Relaxed structures from a DFT study of interstitial H near the interface of HfO2/SiO2 on Si(110)

They can include metastable forms and reference structures, such as a clean host or a free molecule. Learned potentials proposed many of the starting structures, and made any amorphous part.

A periodic cell (H5Hf34O130Si122, charge -1), relaxed in r2SCAN:
291
Lattice="10.8885 0 0 0 11.549 0 -0.6497 0.8591 35.8661" pbc="T T T"
Si 2.366 5.789 0.155
Si 7.985 5.959 0.208
Si 6.719 3.911 0.292
Si 1.145 7.851 0.287
Si 6.664 7.927 0.253
Si 2.503 9.812 0.256
Si 7.857 9.984 0.354
Si 6.45 0.329 0.508
Si 8.057 1.999 0.5
Si 2.547 2.078 0.466
Si 1.068 3.883 0.533
Si 1.189 0.173 0.56
Si 3.89 5.915 2.072
Si 5.331 4.028 2.246
Si 9.296 5.932 2.23
Si 5.267 7.862 2.181
Si 3.848 9.756 2.228
Si 10.69 7.866 2.26
Si 9.291 9.803 2.276
Si 10.721 0.128 2.448
Si 5.144 0.163 2.395
Si 3.902 2.141 2.367
Si 9.391 2.057 2.407
Si 10.656 4.011 2.438
Si 2.561 5.947 4.109
Si 6.608 0.147 4.238
Si 6.63 4.036 4.21
Si 7.983 5.957 4.186
Si 1.154 7.851 4.195
Si 6.586 7.851 4.158
Si 2.534 9.756 4.202
Si 7.963 9.767 4.219
Si 1.214 0.151 4.298
Si 2.515 2.124 4.261
Si 7.953 2.082 4.256
Si 1.173 4.052 4.3
Si 5.262 4.034 6.128
Si 3.886 5.948 6.093
Si 9.333 5.957 6.127
Si 5.255 7.859 6.098
Si 10.718 7.862 6.147
Si 3.906 9.781 6.131
Si 9.335 9.78 6.149
Si 5.253 0.168 6.151
Si 10.699 0.164 6.162
Si 3.907 2.107 6.154
Si 9.341 2.099 6.176
Si 10.698 4.038 6.219
Si 7.97 5.961 8.042
Si 6.588 7.867 8.031
Si 1.206 11.719 8.036
Si 2.556 2.108 8.08
Si 7.981 2.107 8.109
Si 1.189 4.027 8.142
Si 6.617 4.029 8.06
Si 2.56 5.941 8.073
Si 1.206 7.879 8.065
Si 2.566 9.799 8.078
Si 7.957 9.786 8.074
Si 6.609 11.729 8.073
Si 9.397 5.98 9.912
Si 10.684 11.712 9.881
Si 3.879 2.122 10.033
Si 9.388 2.107 10.02
Si 5.298 4.013 10.013
Si 3.903 5.916 10.039
Si -0.153 7.903 9.979
Si 5.236 7.87 9.961
Si 3.896 9.81 10.049
Si 9.333 9.801 9.99
Si 5.257 11.737 9.999
Si -0.176 4.057 10.078
Si 6.844 4.011 11.822
Si 8.083 5.986 11.815
Si 6.694 7.866 11.789
Si 1.114 11.721 11.765
Si 2.356 2.161 11.864
Si 1.234 7.859 11.888
Si 6.658 11.761 11.882
Si 8.104 2.048 11.995
Si 2.539 5.933 11.999
Si 2.516 9.833 11.997
Si 8.026 9.814 11.965
Si 1.017 4.064 12.137
Si 5.359 4.092 13.546
Si 5.138 0.438 13.637
Si 3.814 2.339 13.62
Si 5.387 8.002 13.695
Si -0.121 11.716 13.726
Si 4.063 6.005 13.818
Si 9.28 6 13.824
Si -0.069 7.785 13.81
Si 4.099 9.916 13.782
Si 9.498 9.69 13.867
Si 9.23 1.901 14.127
Si 10.445 3.997 14.172
O 1.253 11.876 14.682
H 5.846 0.713 14.889
H 8.278 6.214 14.906
O 6.389 8.333 14.952
O 3.271 2.785 15.148
O 5.62 3.949 15.213
O 0.858 7.818 15.201
O 3.496 5.475 15.305
O 8.777 9.326 15.312
O 8.245 1.482 15.402
O 3.897 9.689 15.412
O 0.267 4.241 15.666
Si 4.096 4.033 15.873
Si 7.287 9.228 15.954
O 6.864 10.793 16.102
Si 1.281 11.557 16.261
O 0.454 10.172 16.392
Si 7.635 0.582 16.639
Si 0.938 8.639 16.59
Si 3.471 9.915 16.94
O 2.731 11.361 16.935
O 0.548 1.18 17.028
Si -0.117 4.522 17.208
O 2.43 8.691 17.218
O 9.415 5.409 17.342
O 7.183 8.497 17.367
O 6.551 1.418 17.526
O 4.047 3.937 17.457
O 8.817 11.657 17.638
O -0.048 8.044 17.689
O 10.436 3.185 18.044
O 1.07 5.286 18
O 4.553 9.935 18.139
Si 0.509 1.957 18.427
O 7.072 5.915 18.644
Si 8.663 5.786 18.706
O 1.964 2.355 19.036
Si 6.549 1.835 19.105
O 9.002 7.362 19.166
Hf 6.878 7.963 19.223
O 7.325 3.213 19.305
Si 10.498 8.034 19.253
Hf 3.674 3.78 19.395
Hf 9.137 11.157 19.517
Si 1.263 5.571 19.613
O -0.074 1.032 19.654
O 5.034 2.085 19.732
O 4.83 7.952 19.745
Si 4.273 9.521 19.714
O 2.846 5.606 19.845
O 7.736 9.66 19.891
O 7.292 0.658 19.986
O 0.608 7.014 19.993
O 10.409 9.48 19.97
O 9.037 5.015 20.077
O 2.77 9.795 20.168
O 0.6 4.388 20.482
O 5.053 4.835 20.526
Hf 7.039 4.588 20.723
O 5.271 10.214 20.782
O 6.753 6.748 21.028
Hf 1.653 1.498 21.095
O 3.037 3.005 21.188
Hf 4.57 6.684 21.54
O 9.072 11.329 21.543
Hf 6.956 10.815 21.678
O 3.232 12.042 21.697
Hf 4.666 2.069 21.905
Hf 10.144 4.722 21.949
O 6.444 3.085 22.024
O 0.766 11.222 22.011
O 9.597 7.486 22.07
O 3.138 7.973 22.076
Hf 2.545 10.023 22.191
Hf 10.059 9.465 22.258
O 8.124 5.067 22.512
O 9.505 2.9 22.636
O 7.838 9.247 22.599
O 5.761 0.567 22.706
Hf 7.789 7.179 22.821
O 1.087 2.15 22.883
O 0.605 5.583 22.996
O 3.537 5.573 22.95
O 0.996 8.807 22.999
O 5.672 7.504 23.125
Hf 10.184 0.907 23.225
Hf 1.857 7.014 23.557
Hf 7.636 2.974 23.731
O 3.861 10.145 23.735
O 3.988 2.666 23.797
O 8.297 1.013 23.891
O 9.792 10.526 23.897
O 6.107 4.639 24.365
Hf 4.136 4.603 24.568
Hf 4.899 8.648 24.646
O 6.344 10.334 24.639
O 8.427 6.821 24.721
Hf 5.051 12.002 24.728
Hf 1.881 2.219 24.829
O 3.351 7.362 24.913
O 0.154 1.114 25.047
O 6.42 1.938 25.203
O 3.078 0.712 25.267
O 2.141 4.213 25.253
O 8.377 3.793 25.4
O 0.736 6.816 25.402
Hf 8.255 10.711 25.417
Hf 7.225 5.514 25.915
O 5.952 7.104 25.941
O 9.662 9.329 26.013
Hf 9.849 7.44 26.143
O 8.833 0.753 26.583
O 4.01 5.354 26.554
O 4.572 9.169 26.637
O 5.074 11.642 26.696
Hf 1.834 5.621 26.832
O 1.514 1.977 26.924
Hf 7.579 2.458 26.908
O 4.137 2.532 27.084
O 7.39 10.041 27.094
Hf -0.047 12.02 27.145
O 6.417 4.182 27.224
O 8.585 6.225 27.303
Hf 4.537 7.26 27.411
O 1.716 10.788 27.405
Hf 3.271 0.773 27.466
O 0.241 4.682 27.613
O 2.516 7.457 27.683
H 8.905 3.533 27.88
O -0.102 7.455 27.959
Hf 5.715 10.185 27.978
Hf 4.605 3.996 28.272
Hf 1.163 8.977 28.299
O 2.607 4.453 28.427
O 10.361 10.385 28.494
O 6.69 1.823 28.581
O -0.299 1.616 28.651
Hf 1.107 3.033 28.731
Hf 9.617 5.472 28.901
O 5.012 5.946 28.94
O 5.426 8.415 28.927
O 4.305 11.379 29.101
O 2.611 1.757 29.351
O 8.022 11.411 29.541
Si 9.403 10.599 29.793
O 8.065 4.73 29.943
Si 7.254 1.224 29.978
O 1.697 8.935 30.142
O 0.107 4.21 30.156
O 8.884 9.167 30.242
O 4.725 3.219 30.278
O 9.713 6.741 30.453
Hf 4.092 1.098 30.642
Hf 5.364 7.09 30.575
O 8.301 2.229 30.672
O 10.313 11.334 30.909
O 6.032 0.874 30.966
Si 8.736 7.827 31.111
Si 8.09 3.749 31.205
O 7.189 7.383 31.155
O 3.985 8.269 31.321
Si 2.404 8.393 31.505
O 0.366 2.2 31.724
Si -0.003 3.786 31.732
Si 5.14 3.967 31.697
O 4.756 5.505 31.681
O 1.769 6.953 31.906
O 6.714 3.808 32.051
Si -0.283 12.314 32.136
O 9.358 4.042 32.204
O 3.256 11.717 32.167
O 9.115 8.278 32.633
O 1.082 4.558 32.661
O 2.071 9.384 32.736
O 4.32 3.013 32.775
O 9.217 1.001 32.936
O 0.79 11.611 33.111
Si 1.271 6.095 33.163
Si 2.254 10.932 33.152
O -0.19 6.524 33.694
Si 9.582 7.63 34.008
Si 4.294 2.983 34.404
Si 8.927 1.085 34.504
O 2.259 6.313 34.465
O 2.718 10.908 34.726
O 8.362 6.897 34.793
O 8.102 2.425 34.916
O 2.761 2.994 34.921
O 5.06 4.335 34.912
H 5.098 8.784 34.938
O 8.163 11.263 34.938
O 4.992 1.627 34.981
O 10.241 8.777 34.956
O -0.536 1.223 35.22
H -0.541 4.556 35.275

A periodic cell (H5Hf34O130Si122, charge -1), relaxed in r2SCAN:
291
Lattice="10.8885 0 0 0 11.549 0 -0.6497 0.8591 35.8661" pbc="T T T"
Si 2.413 5.888 0.19
Si 8.025 6.036 0.288
Si 1.196 7.946 0.342
Si 6.718 8.012 0.274
Si 2.55 9.905 0.274
Si 6.765 4 0.352
Si 7.915 10.071 0.359
Si 6.507 0.412 0.534
Si 8.105 2.09 0.532
Si 2.596 2.172 0.479
Si 1.233 0.271 0.563
Si 1.116 3.978 0.551
Si 3.937 5.995 2.097
Si 5.314 7.94 2.196
Si 3.898 9.836 2.239
Si 5.365 4.1 2.279
Si 9.344 6.009 2.283
Si 10.734 7.943 2.298
Si 9.338 9.882 2.285
Si 5.192 0.24 2.411
Si 9.441 2.131 2.43
Si 3.942 2.214 2.386
Si 10.771 0.202 2.454
Si 10.704 4.085 2.458
Si 2.598 6.005 4.124
Si 6.668 4.093 4.237
Si 8.014 6.015 4.218
Si 1.2 7.911 4.223
Si 6.626 7.913 4.173
Si 2.573 9.816 4.208
Si 8.001 9.827 4.223
Si 1.254 0.209 4.309
Si 6.648 0.206 4.257
Si 7.99 2.139 4.271
Si 2.549 2.178 4.275
Si 1.215 4.109 4.322
Si 5.287 4.065 6.143
Si 3.916 5.983 6.107
Si 5.282 7.893 6.103
Si 3.936 9.817 6.139
Si 5.28 0.2 6.163
Si 10.724 0.195 6.163
Si 3.935 2.141 6.169
Si 9.371 2.134 6.19
Si 10.725 4.068 6.231
Si 9.363 5.992 6.151
Si 10.744 7.896 6.16
Si 9.363 9.816 6.158
Si 6.613 7.879 8.034
Si 1.226 11.73 8.036
Si 2.571 2.115 8.084
Si 7.998 2.115 8.112
Si 6.637 4.039 8.073
Si 2.577 5.946 8.078
Si 7.986 5.968 8.051
Si 1.227 7.887 8.077
Si 2.582 9.806 8.074
Si 7.974 9.794 8.071
Si 6.631 11.74 8.084
Si 1.208 4.036 8.155
Si 9.404 5.962 9.923
Si 10.688 11.7 9.869
Si 3.888 2.112 10.038
Si 9.396 2.093 10.021
Si 5.306 3.998 10.018
Si 3.916 5.904 10.043
Si -0.15 7.885 9.98
Si 5.246 7.854 9.952
Si 3.911 9.796 10.038
Si 9.342 9.787 9.988
Si 5.264 11.727 9.998
Si -0.168 4.04 10.083
Si 1.119 11.696 11.748
Si 6.839 3.98 11.835
Si 8.082 5.951 11.82
Si 6.697 7.832 11.782
Si 2.364 2.132 11.869
Si 1.238 7.824 11.882
Si 6.658 11.736 11.885
Si 8.107 2.021 11.989
Si 2.546 5.901 11.996
Si 2.508 9.802 11.963
Si 8.018 9.784 11.95
Si 1.025 4.036 12.143
Si 5.134 0.389 13.638
Si 3.814 2.297 13.635
Si 5.357 4.051 13.567
Si 5.371 7.959 13.672
Si 4.082 9.872 13.733
Si -0.122 11.662 13.702
Si 4.056 5.961 13.825
Si 9.28 5.954 13.827
Si -0.078 7.742 13.79
Si 9.488 9.645 13.839
Si 9.245 1.857 14.108
Si 10.455 3.953 14.175
O 1.247 11.789 14.676
H 5.831 0.62 14.907
H 8.292 6.174 14.922
O 6.355 8.305 14.946
O 3.262 2.739 15.165
O 5.609 3.911 15.242
O 0.828 7.778 15.2
O 3.485 5.436 15.32
O 8.767 9.285 15.292
O 8.257 1.415 15.382
O 3.828 9.628 15.359
O 0.274 4.192 15.683
Si 4.08 3.992 15.887
Si 7.283 9.171 15.933
O 6.864 10.73 16.146
Si 1.267 11.494 16.252
O 0.424 10.124 16.435
Si 7.648 0.533 16.62
Si 0.911 8.585 16.587
Si 3.444 9.847 16.888
O 2.716 11.298 16.932
O 0.552 1.139 17.011
Si -0.09 4.462 17.224
O 2.408 8.628 17.208
O 7.197 8.393 17.333
O 9.44 5.341 17.392
O 6.586 1.396 17.505
O 4.018 3.885 17.478
O 8.837 11.609 17.623
O -0.061 7.972 17.697
O 1.103 5.209 18.032
O 10.45 3.131 18.073
O 4.544 9.844 18.077
Si 0.509 1.885 18.419
Si 8.664 5.694 18.743
O 7.075 5.816 18.654
Si 6.529 1.748 19.096
O 1.961 2.271 19.05
O 8.998 7.27 19.2
Hf 6.862 7.868 19.166
Si 10.496 7.947 19.256
O 7.346 3.095 19.391
Hf 3.722 3.596 19.413
Hf 9.145 11.093 19.481
O -0.079 0.956 19.644
Si 1.3 5.5 19.637
O 4.769 7.819 19.631
Si 4.216 9.394 19.622
O 5.021 1.984 19.685
O 7.748 9.56 19.815
O 7.283 0.536 19.926
O 2.878 5.532 19.908
O 0.617 6.941 20.009
O 10.398 9.389 19.993
O 9.012 4.935 20.135
O 2.719 9.723 20.083
O 0.607 4.338 20.523
O 5.059 4.74 20.509
O 5.22 10.02 20.719
Hf 7.01 4.472 20.767
O 6.706 6.663 21.028
Hf 1.656 1.437 21.079
O 3.044 2.891 21.219
Hf 4.469 6.575 21.383
Hf 6.909 10.684 21.535
O 9.038 11.257 21.535
O 3.188 11.942 21.739
Hf 10.119 4.643 21.954
O 3.077 7.933 21.997
O 0.721 11.17 22.003
O 6.382 3.033 22.124
O 9.56 7.366 22.108
Hf 2.483 9.962 22.093
Hf 9.979 9.375 22.216
Hf 4.573 2.028 22.254
O 7.807 9.139 22.542
O 8.09 4.97 22.594
O 5.795 11.92 22.594
O 9.471 2.818 22.676
O 3.385 5.584 22.814
Hf 7.725 7.083 22.805
O 1.044 2.112 22.872
O 0.936 8.758 22.932
O 0.533 5.515 23.056
O 5.596 7.385 23.111
Hf 10.166 0.825 23.211
Hf 1.793 6.979 23.441
Hf 7.614 2.876 23.754
O 3.76 9.994 23.752
O 3.66 3.039 23.852
O 9.762 10.437 23.885
O 8.297 0.961 24.007
O 5.945 4.748 24.501
Hf 4.878 11.669 24.503
Hf 3.985 4.919 24.59
Hf 4.926 8.515 24.607
O 6.319 10.098 24.606
O 6.009 1.897 24.736
Hf 1.887 2.354 24.758
O 8.328 6.775 24.785
O 3.308 7.138 24.861
O 0.204 1.064 25.027
O 3.073 0.83 25.326
O 2.027 4.341 25.372
O 0.649 6.878 25.393
Hf 8.264 10.614 25.379
O 7.921 3.525 25.662
Hf 7.15 5.47 26.015
O 5.864 7.119 26.034
Hf 9.767 7.432 26.137
O 9.735 9.323 26.074
O 4.511 9.292 26.599
O 5.219 11.88 26.625
O 8.885 12.072 26.553
Hf 6.349 2.355 26.692
O 3.865 5.489 26.719
Hf 1.722 5.787 26.812
O 1.474 2.065 26.967
Hf -0.11 12.068 27.008
O 7.366 9.908 27.067
O 4.325 2.633 27.209
Hf 3.232 0.834 27.421
O 6.219 4.293 27.417
O 8.572 6.2 27.358
O 1.714 10.871 27.386
Hf 4.465 7.418 27.479
O 0.146 4.735 27.6
O 2.448 7.64 27.639
Hf 5.719 10.277 27.895
O -0.127 7.458 28.012
Hf 1.106 9.086 28.294
Hf 4.42 4.265 28.429
O 6.777 1.627 28.479
O 10.36 1.887 28.53
O -0.511 10.529 28.502
O 2.457 4.654 28.556
Hf 1.123 3.179 28.717
Hf 9.764 5.734 28.982
O 4.936 6.127 29.046
O 5.365 8.579 28.958
O 4.277 11.496 29.033
H 9.575 1.965 29.102
O 2.597 1.883 29.307
O 8.243 4.668 29.726
O 8.001 11.308 29.672
Si 9.474 10.655 29.846
Si 7.255 1.175 29.94
O 1.714 9.02 30.111
O 0.157 4.336 30.152
O 4.662 3.337 30.31
O 9.207 9.175 30.315
O 8.371 2.22 30.492
Hf 4.075 1.186 30.613
O 9.755 6.759 30.681
Hf 5.372 7.274 30.651
O 6.018 0.984 30.938
O -0.529 11.534 30.867
Si 8.168 3.76 31.048
O 7.239 7.565 31.071
Si 8.799 7.924 31.233
O 3.983 8.43 31.381
Si 2.389 8.506 31.511
O 0.42 2.32 31.671
Si 0.04 3.903 31.731
Si 5.19 4.063 31.716
O 4.881 5.622 31.715
O 6.785 3.84 31.856
O 1.801 7.045 31.892
O 9.367 4.069 32.112
O 3.253 11.791 32.119
Si -0.249 0.908 32.152
O 1.09 4.679 32.672
O 1.999 9.504 32.708
O 4.413 3.123 32.81
O 9.021 8.403 32.76
O 9.248 1.154 32.928
O 0.82 11.752 33.109
Si 1.285 6.224 33.181
Si 2.263 11.033 33.158
O -0.186 6.662 33.646
Si 9.593 7.73 34.098
Si 8.964 1.2 34.52
Si 4.36 3.088 34.451
O 2.274 6.444 34.463
O 2.749 10.989 34.709
O 8.146 2.541 34.926
O 2.815 3.103 34.924
O 5.13 4.441 34.932
O 8.423 6.937 34.875
H 5.167 8.846 34.946
O 8.201 11.371 34.919
O 5.046 1.721 34.998
O -0.607 8.876 35.005
O -0.484 1.319 35.203
H -0.477 4.668 35.274

A periodic cell (H5Hf34O130Si122, charge +1), relaxed in HSE06:
291
Lattice="10.8885 0 0 0 11.549 0 -0.6497 0.8591 35.8661" pbc="T T T"
Si 2.405 5.863 0.197
Si 8.023 6.001 0.301
Si 1.181 7.915 0.341
Si 6.717 7.978 0.271
Si 2.548 9.868 0.271
Si 7.91 10.041 0.342
Si 6.766 3.965 0.359
Si 6.506 0.382 0.526
Si 2.595 2.143 0.471
Si 8.11 2.053 0.526
Si 1.235 0.235 0.559
Si 1.117 3.948 0.55
Si 3.934 5.968 2.094
Si 5.31 7.912 2.191
Si 3.895 9.804 2.235
Si 5.355 4.07 2.277
Si 9.341 5.983 2.287
Si 10.721 7.922 2.295
Si 9.331 9.86 2.271
Si 5.186 0.211 2.402
Si 10.768 0.176 2.449
Si 9.44 2.104 2.426
Si 3.935 2.182 2.38
Si 10.698 4.06 2.453
Si 2.592 5.991 4.119
Si 6.644 0.19 4.244
Si 6.663 4.075 4.228
Si 8.008 5.999 4.216
Si 1.192 7.896 4.214
Si 6.621 7.897 4.167
Si 2.57 9.798 4.203
Si 7.995 9.812 4.211
Si 1.25 0.189 4.303
Si 7.986 2.123 4.263
Si 2.543 2.161 4.269
Si 1.21 4.093 4.311
Si 5.28 0.203 6.146
Si 5.286 4.066 6.133
Si 3.917 5.982 6.096
Si 9.362 5.991 6.142
Si 5.281 7.895 6.099
Si 3.938 9.817 6.129
Si 9.361 9.814 6.142
Si 10.722 0.197 6.157
Si 3.936 2.14 6.155
Si 9.37 2.133 6.179
Si 10.723 4.071 6.221
Si 10.741 7.897 6.151
Si 1.228 0.197 8.025
Si 7.988 5.987 8.042
Si 6.611 7.893 8.03
Si 6.634 0.207 8.062
Si 2.573 2.134 8.071
Si 8 2.134 8.103
Si 1.212 4.053 8.139
Si 6.638 4.055 8.058
Si 2.579 5.967 8.065
Si 1.231 7.905 8.06
Si 2.584 9.825 8.063
Si 7.975 9.812 8.059
Si 9.415 5.999 9.903
Si 10.698 11.733 9.862
Si 3.893 2.141 10.019
Si 9.406 2.126 10.01
Si 5.306 4.031 9.999
Si 3.915 5.934 10.028
Si -0.138 7.92 9.964
Si 5.245 7.888 9.95
Si 3.91 9.829 10.026
Si 9.354 9.819 9.966
Si 5.266 11.756 9.971
Si -0.162 4.075 10.067
Si 1.123 11.739 11.746
Si 2.371 2.173 11.85
Si 6.854 4.023 11.796
Si 8.085 5.998 11.791
Si 6.702 7.879 11.776
Si 6.668 11.771 11.842
Si 1.243 7.87 11.87
Si 8.029 9.825 11.922
Si 8.105 2.058 11.972
Si 2.543 5.941 11.982
Si 2.516 9.847 11.958
Si 1.029 4.072 12.122
Si 5.375 4.102 13.525
Si 5.154 0.433 13.594
Si 3.841 2.344 13.596
Si 5.377 8.006 13.671
Si 4.092 9.923 13.728
Si -0.138 11.71 13.689
Si 4.069 6.004 13.791
Si 9.278 5.992 13.793
Si -0.085 7.781 13.771
Si 9.482 9.687 13.82
Si 9.219 1.897 14.1
Si 10.441 3.99 14.139
O 1.22 11.852 14.671
H 5.878 0.675 14.844
H 8.293 6.205 14.891
O 6.334 8.336 14.968
O 3.298 2.782 15.128
O 5.637 3.963 15.197
O 0.815 7.797 15.184
O 3.509 5.479 15.287
O 8.737 9.343 15.261
O 8.248 1.475 15.399
O 3.834 9.714 15.357
O 0.238 4.226 15.657
Si 4.112 4.037 15.831
Si 7.267 9.232 15.919
O 6.842 10.789 16.126
Si 1.238 11.525 16.236
O 0.412 10.144 16.387
Si 7.613 0.589 16.616
Si 0.908 8.616 16.558
Si 3.425 9.903 16.88
O 2.676 11.34 16.936
O 0.491 1.135 17.017
Si -0.133 4.495 17.189
O 2.403 8.67 17.179
O 7.194 8.494 17.346
O 4.048 3.929 17.428
O 9.403 5.38 17.368
O 6.535 1.423 17.524
O 8.777 11.659 17.647
O -0.059 8.021 17.683
O 10.416 3.165 18.038
O 1.056 5.241 18.006
O 4.506 9.908 18.091
Si 0.468 1.922 18.394
Si 8.643 5.748 18.717
O 7.052 5.875 18.658
O 1.926 2.306 19.01
Si 6.514 1.801 19.101
O 8.976 7.325 19.169
Hf 6.853 7.932 19.157
Si 10.475 8.001 19.23
Hf 3.639 3.717 19.326
O 7.308 3.159 19.359
Hf 9.113 11.139 19.487
O -0.114 1.016 19.645
Si 1.241 5.546 19.604
Si 4.21 9.477 19.641
O 5.006 2.059 19.748
O 4.771 7.906 19.666
O 2.828 5.577 19.844
O 7.704 9.62 19.889
O 7.252 0.608 19.97
O 0.578 6.985 19.992
O 10.361 9.437 19.973
O 8.989 4.986 20.106
O 2.72 9.787 20.128
O 0.571 4.379 20.494
O 5.009 4.768 20.506
Hf 6.988 4.549 20.727
O 5.207 10.128 20.733
O 6.679 6.713 21.023
Hf 1.608 1.466 21.055
O 2.991 2.947 21.127
Hf 4.477 6.632 21.394
O 9.021 11.292 21.54
Hf 6.894 10.749 21.58
O 3.165 12.03 21.794
Hf 4.59 2.099 21.947
Hf 10.087 4.656 21.933
O 3.09 7.966 22.036
O 0.714 11.206 21.983
O 6.383 3.06 22.078
O 9.528 7.44 22.112
Hf 2.472 9.996 22.126
Hf 9.972 9.42 22.219
O 8.066 5.019 22.536
O 7.776 9.207 22.603
O 5.651 12.007 22.628
O 9.431 2.864 22.707
O 1 2.163 22.821
O 3.389 5.577 22.794
Hf 7.714 7.117 22.811
O 0.934 8.779 22.925
O 0.505 5.548 23.008
O 5.59 7.385 23.117
Hf 10.129 0.86 23.207
Hf 1.775 6.98 23.433
O 3.74 2.889 23.713
Hf 7.571 2.892 23.759
O 3.757 10.02 23.769
O 8.24 0.96 23.934
O 9.789 10.484 23.886
O 5.968 4.671 24.479
Hf 4.006 4.836 24.521
Hf 4.859 8.488 24.613
O 6.254 10.133 24.63
Hf 4.926 11.671 24.556
Hf 1.899 2.31 24.7
O 6.039 1.855 24.813
O 8.323 6.705 24.763
O 3.306 7.097 24.849
O 0.225 1.093 24.994
O 3.099 0.809 25.276
O 2.094 4.269 25.29
O 0.678 6.823 25.367
Hf 8.26 10.572 25.376
O 7.933 3.501 25.663
Hf 7.146 5.442 26.017
O 5.863 7.088 26.006
O 9.648 9.217 25.99
Hf 9.78 7.345 26.114
O 8.94 12.026 26.488
O 4.501 9.237 26.591
O 5.187 11.813 26.626
Hf 6.404 2.327 26.74
O 3.904 5.422 26.666
Hf 1.775 5.732 26.769
O 1.506 2.041 26.939
Hf -0.071 12.053 26.989
O 7.348 9.932 27.065
O 4.382 2.579 27.233
O 8.588 6.14 27.333
Hf 3.238 0.813 27.421
O 6.254 4.25 27.44
O 1.719 10.842 27.353
Hf 4.47 7.364 27.467
O 0.186 4.725 27.577
O 2.447 7.566 27.614
Hf 5.701 10.239 27.91
O -0.144 7.457 27.99
Hf 1.118 9.044 28.291
Hf 4.443 4.226 28.435
O 6.822 1.475 28.463
O -0.512 1.873 28.489
O 2.486 4.612 28.506
O -0.486 10.512 28.485
Hf 1.14 3.157 28.704
O 5.35 8.533 28.933
Hf 9.782 5.703 28.978
O 4.94 6.092 29.031
O 4.263 11.461 29.023
H 9.608 1.929 29.083
O 2.614 1.857 29.284
O 8.277 4.612 29.7
O 8.051 11.225 29.743
Si 9.551 10.636 29.869
Si 7.291 1.091 29.951
O 0.189 4.314 30.137
O 1.767 8.966 30.082
O 4.676 3.302 30.313
O 9.397 9.159 30.385
O 8.39 2.171 30.458
Hf 4.091 1.156 30.613
Hf 5.403 7.249 30.639
O 9.741 6.717 30.667
O -0.452 11.568 30.835
O 6.029 0.928 30.916
Si 8.195 3.708 31.023
O 7.269 7.64 30.967
Si 8.83 7.914 31.227
O 4.013 8.386 31.378
Si 2.421 8.479 31.503
O 0.459 2.316 31.68
Si 0.064 3.891 31.724
Si 5.225 4.028 31.716
O 4.956 5.591 31.696
O 6.815 3.78 31.828
O 1.814 7.036 31.907
O 9.387 4.032 32.081
O 3.284 11.785 32.129
Si -0.209 0.904 32.156
O 1.103 4.675 32.661
O 2.029 9.503 32.669
O 4.438 3.112 32.814
O 8.976 8.325 32.776
O 9.278 1.121 32.921
O 0.854 11.742 33.107
Si 1.292 6.212 33.19
Si 2.29 11.016 33.157
O -0.183 6.633 33.648
Si 9.583 7.681 34.109
Si 8.969 1.158 34.511
Si 4.368 3.069 34.455
O 2.271 6.428 34.476
O 2.752 10.94 34.711
O 8.16 2.5 34.93
O 2.825 3.08 34.927
O 5.136 4.417 34.94
O 8.431 6.884 34.903
H 5.171 8.804 34.942
O 8.186 11.339 34.898
O 5.05 1.7 34.997
O -0.615 8.834 35.003
O -0.487 1.254 35.206
H -0.472 4.642 35.273
